Relaxed surfaces of PbTe2Sn2Po (P3m1)

Miller indices refer to the conventional cell with roughly a = 4.5 Å, c = 11.3 Å. A slab's termination, or an adsorbate's site, needn't be the most stable one. Unless it was free, the lattice is the bulk crystal's, which may come from another functional.

A (01-13) slab (5 Pb, 5 Po, 10 Sn and 10 Te atoms), relaxed in r2SCAN+rVV10 with the first 10 atoms held:
30
Lattice="4.5426 0 0 -2.2713 16.2794 0 0 0 27.413" pbc="T T F"
Te 0 13.949 11.763
Sn 2.271 11.845 12.074
Po 0 9.508 12.629
Sn 2.271 7.332 13.016
Te 0 5.062 13.502
Pb 2.271 2.882 13.892
Te 0 0.522 14.473
Sn 0 14.697 14.784
Po 2.271 12.36 15.339
Sn 0 10.184 15.726
Po 0 4.044 7.269
Sn 2.272 2.072 7.735
Te 2.272 15.664 8.055
Pb 0 13.685 8.673
Te 2.272 11.14 9.164
Sn -0.001 9.177 9.579
Po 2.272 6.714 9.983
Sn -0.001 4.639 10.227
Te 2.272 2.235 10.755
Pb -0.001 0.088 10.982
Te 2.271 7.927 16.269
Pb -0.002 5.697 16.59
Te 2.27 3.358 17.125
Sn -0.003 1.114 17.352
Po -0.001 15.195 18.042
Sn 2.267 13.038 18.267
Te 0 10.724 18.847
Pb 2.27 8.657 19.182
Te 0.001 5.991 19.896
Sn 2.272 4.089 20.005

A (11-20) slab (5 Pb, 5 Po, 10 Sn and 10 Te atoms), relaxed in r2SCAN+rVV10:
30
Lattice="7.868 0 0 0 11.213 0 0 0 23.5052" pbc="T T F"
Po 3.853 5.502 7.197
Te 6.424 1.811 7.275
Te 1.233 9.188 7.312
Pb 4.06 0.065 7.371
Sn 1.489 3.798 7.392
Sn 6.738 7.64 7.384
Sn 5.201 3.647 9.317
Sn 2.626 7.406 9.349
Te 2.548 1.834 9.44
Po 7.783 5.53 9.438
Te 5.169 9.229 9.433
Pb 7.819 11.209 9.411
Pb 4.068 0.09 11.753
Te 6.443 1.831 11.753
Sn 1.493 3.837 11.753
Po 3.868 5.516 11.753
Sn 6.748 7.604 11.753
Te 1.238 9.178 11.753
Te 2.548 1.834 14.065
Po 7.783 5.53 14.067
Te 5.169 9.229 14.072
Pb 7.819 11.209 14.095
Sn 5.201 3.647 14.188
Sn 2.626 7.406 14.156
Pb 4.06 0.065 16.134
Sn 1.489 3.798 16.114
Sn 6.738 7.64 16.122
Te 6.424 1.811 16.23
Te 1.233 9.188 16.193
Po 3.853 5.502 16.308

A (01-13) slab (5 Pb, 5 Po, 10 Sn and 10 Te atoms), relaxed in r2SCAN+rVV10 with the first 10 atoms held:
30
Lattice="4.5426 0 0 -2.2713 16.2794 0 0 0 27.4827" pbc="T T F"
Po 2.271 12.36 11.757
Sn 0 10.184 12.144
Te 2.271 7.914 12.629
Pb 0 5.734 13.019
Te 2.271 3.374 13.6
Sn 0 1.27 13.911
Po 0 15.212 14.466
Sn 2.271 13.036 14.853
Te 0 10.766 15.339
Pb 2.271 8.586 15.729
Te 2.272 2.402 7.254
Pb 0.001 0.454 7.707
Te 0 13.995 8.192
Sn 2.272 12.044 8.712
Po 0.001 9.532 9.121
Sn 2.271 7.49 9.667
Te 0.001 5.138 10.009
Pb 2.271 3.038 10.204
Te 0.001 0.545 10.854
Sn -0.001 14.758 11.007
Te -0.001 6.224 16.371
Sn 2.269 4.07 16.654
Po -0.001 1.747 17.128
Sn -0.003 15.747 17.438
Te 2.27 13.559 17.958
Pb -0.003 11.418 18.287
Te 2.271 9.022 18.96
Sn -0.002 7.044 19.178
Po 2.272 4.494 19.954
Sn 0 2.498 20.08

A (01-12) slab (5 Pb, 5 Po, 10 Sn and 10 Te atoms), relaxed in r2SCAN+rVV10 with the first 6 atoms held:
30
Lattice="4.5426 0 0 0 13.6981 0 0 0 27.4126" pbc="T T F"
Pb 2.271 2.295 13.66
Te 0 4.509 13.709
Sn 2.271 6.831 13.682
Po 0 9.041 13.733
Sn 2.271 11.441 13.651
Te 0 13.565 13.762
Po 0 4.429 7.252
Te 0 13.595 7.295
Sn 2.271 6.98 7.397
Te 0 8.973 7.355
Pb 2.271 11.504 7.42
Sn 2.271 2.328 7.459
Te 2.271 2.179 10.438
Sn 0 4.51 10.353
Po 2.271 6.715 10.45
Sn 0 9.123 10.429
Pb 0 13.656 10.429
Te 2.271 11.239 10.492
Te 2.271 6.732 16.883
Po 2.271 11.265 16.935
Te 2.271 2.097 16.964
Pb 0 4.529 16.974
Sn 0 9.061 17.069
Sn 0 13.675 17.079
Sn 2.271 2.377 19.942
Pb 2.271 6.876 19.956
Sn 2.271 11.458 19.991
Te 0 4.361 20.131
Te 0 8.988 20.07
Po 0 13.552 20.185

A (12-32) slab (8 Pb, 8 Po, 16 Sn and 16 Te atoms), relaxed in r2SCAN+rVV10 with the first 24 atoms held:
48
Lattice="12.0185 0 0 3.4339 11.6007 0 0 0 24.5303" pbc="T T F"
Pb 7.726 0.424 10.089
Te 10.302 2.275 10.11
Sn 12.877 4.254 10.098
Po 3.434 6.101 10.121
Sn 6.009 8.173 10.084
Te 8.585 9.919 10.134
Pb 3.434 0.805 11.526
Te 6.009 2.656 11.548
Sn 8.585 4.635 11.536
Sn 13.735 8.554 11.522
Po 11.16 6.482 11.558
Te 4.292 10.3 11.571
Pb 11.16 1.186 12.963
Te 1.717 3.037 12.985
Sn 4.292 5.016 12.973
Po 6.868 6.864 12.996
Sn 9.443 8.935 12.959
Te 12.019 10.681 13.009
Pb 6.868 1.567 14.4
Te 9.443 3.418 14.422
Sn 12.019 5.397 14.41
Po 2.575 7.245 14.433
Sn 5.151 9.317 14.396
Te 7.726 11.063 14.446
Te 6.868 1.452 7.318
Po 12.089 5.238 7.278
Te 5.166 9.106 7.369
Sn 9.554 3.532 7.537
Sn 2.665 7.486 7.529
Pb 7.791 11.285 7.528
Te 2.576 1.85 8.689
Sn 5.393 3.57 8.744
Po 7.733 5.671 8.66
Sn 10.563 7.46 8.704
Te 12.892 9.501 8.718
Pb 3.634 11.396 8.764
Pb 2.461 2.145 15.823
Te 5.089 3.87 15.799
Sn 12.765 9.914 15.806
Te 15.397 11.514 15.822
Sn 7.598 6.051 15.858
Po 10.266 7.698 15.877
Pb 10.468 2.288 17.028
Sn 3.632 6.12 17.033
Sn 8.773 10.078 17.016
Te 12.77 4.294 17.125
Te 7.664 0.314 17.17
Po 5.905 8.145 17.218

A (01-11) slab (8 Pb, 8 Po, 16 Sn and 16 Te atoms), relaxed in r2SCAN+rVV10 with the first 20 atoms held:
48
Lattice="9.0852 0 0 -2.2713 11.8831 0 0 0 29.2686" pbc="T T F"
Po 0 7.817 11.57
Po 4.543 7.817 11.57
Sn 2.271 10.149 12.142
Sn 6.814 10.149 12.142
Te 2.271 0.281 12.824
Te 6.814 0.281 12.824
Pb 0 2.646 13.384
Pb 4.543 2.646 13.384
Te 2.271 4.764 14.031
Te 6.814 4.764 14.031
Sn 0 7.006 14.634
Sn 4.543 7.006 14.634
Po 2.271 9.119 15.282
Po 6.814 9.119 15.282
Sn 0 11.452 15.854
Sn 4.543 11.452 15.854
Te 0 1.583 16.537
Te 4.543 1.583 16.537
Pb 2.271 3.948 17.097
Pb 6.814 3.948 17.097
Sn 0.008 4.538 7.537
Po 2.294 6.432 7.849
Po 6.783 6.419 7.853
Sn -0.006 8.436 8.559
Sn 4.584 8.905 8.738
Te 2.281 10.847 9.138
Te 6.808 10.869 9.151
Pb 6.783 1.081 9.833
Pb 2.342 1.177 9.898
Te 0.003 3.446 10.314
Te 4.548 3.432 10.351
Sn 2.33 5.583 10.821
Sn 6.779 5.616 10.843
Te 0.004 6.091 17.725
Te 4.548 6.081 17.682
Sn 6.852 8.38 18.441
Sn 2.207 8.385 18.453
Po -0.001 10.505 18.944
Po 4.543 10.464 18.969
Sn 4.465 1.009 19.442
Sn 0.014 1.046 19.483
Te 6.827 2.935 20.182
Te 2.252 2.953 20.19
Pb -0.057 5.186 20.603
Pb 4.546 5.397 20.669
Te 2.292 7.444 21.364
Te 6.795 7.46 21.367
Sn 4.526 9.254 21.782

A (11-23) slab (12 Pb, 12 Po, 24 Sn and 24 Te atoms), relaxed in r2SCAN+rVV10 with the first 30 atoms held:
72
Lattice="7.868 0 0 0 26.242 0 0 0 26.0942" pbc="T T F"
Sn 2.623 4.081 11.12
Pb 3.934 8.44 11.112
Sn 5.245 12.782 11.092
Sn 6.557 17.202 11.12
Pb 0 21.561 11.112
Sn 1.311 25.903 11.092
Po 3.934 1.182 12.016
Te 5.245 5.512 11.99
Te 6.557 9.965 12.038
Po 0 14.303 12.016
Te 1.311 18.633 11.99
Te 2.623 23.086 12.038
Sn 1.311 11.602 13.033
Sn 5.245 24.723 13.033
Sn 6.557 2.901 13.061
Pb 0 7.261 13.053
Sn 2.623 16.022 13.061
Pb 3.934 20.382 13.053
Te 1.311 4.333 13.931
Te 5.245 17.454 13.931
Po 0 0.002 13.957
Te 2.623 8.786 13.979
Po 3.934 13.123 13.957
Te 6.557 21.907 13.979
Sn 2.623 1.722 15.002
Pb 3.934 6.081 14.994
Sn 5.245 10.423 14.974
Sn 6.557 14.843 15.002
Pb 0 19.202 14.994
Sn 1.311 23.544 14.974
Sn 1.505 1.911 7.535
Pb 4.148 10.679 7.546
Sn 6.738 19.496 7.586
Po 3.842 3.634 8.231
Te 5.206 7.928 8.234
Po 7.723 16.692 8.199
Te 6.466 12.376 8.329
Te 1.239 21.018 8.253
Te 2.525 25.497 8.288
Sn 4.964 0.902 9.14
Pb 7.66 9.631 9.204
Sn 2.301 18.365 9.174
Sn 6.615 5.365 9.388
Sn 1.371 14.039 9.365
Pb 3.981 22.802 9.355
Po 0 2.394 10.112
Te 2.645 11.179 10.128
Te 5.27 19.845 10.116
Te 1.297 6.718 10.228
Po 3.941 15.514 10.223
Te 6.533 24.293 10.298
Te 5.243 3.195 15.796
Po 7.848 11.972 15.867
Te 2.626 20.765 15.889
Te 6.515 7.621 15.996
Te 1.256 16.299 15.96
Po 3.902 25.072 15.976
Pb 7.846 4.764 16.644
Sn 2.594 13.55 16.634
Sn 5.214 22.216 16.608
Sn 6.817 0.398 16.831
Sn 1.601 9.174 16.787
Pb 4.129 17.935 16.767
Te 5.256 15.104 17.718
Te 1.361 1.968 17.77
Te 2.63 6.46 17.802
Po 4.032 10.766 17.848
Te 6.575 19.521 17.829
Po 0.028 23.845 17.821
Sn 5.004 7.985 18.508
Pb 7.597 16.782 18.543
Sn 2.37 25.57 18.547
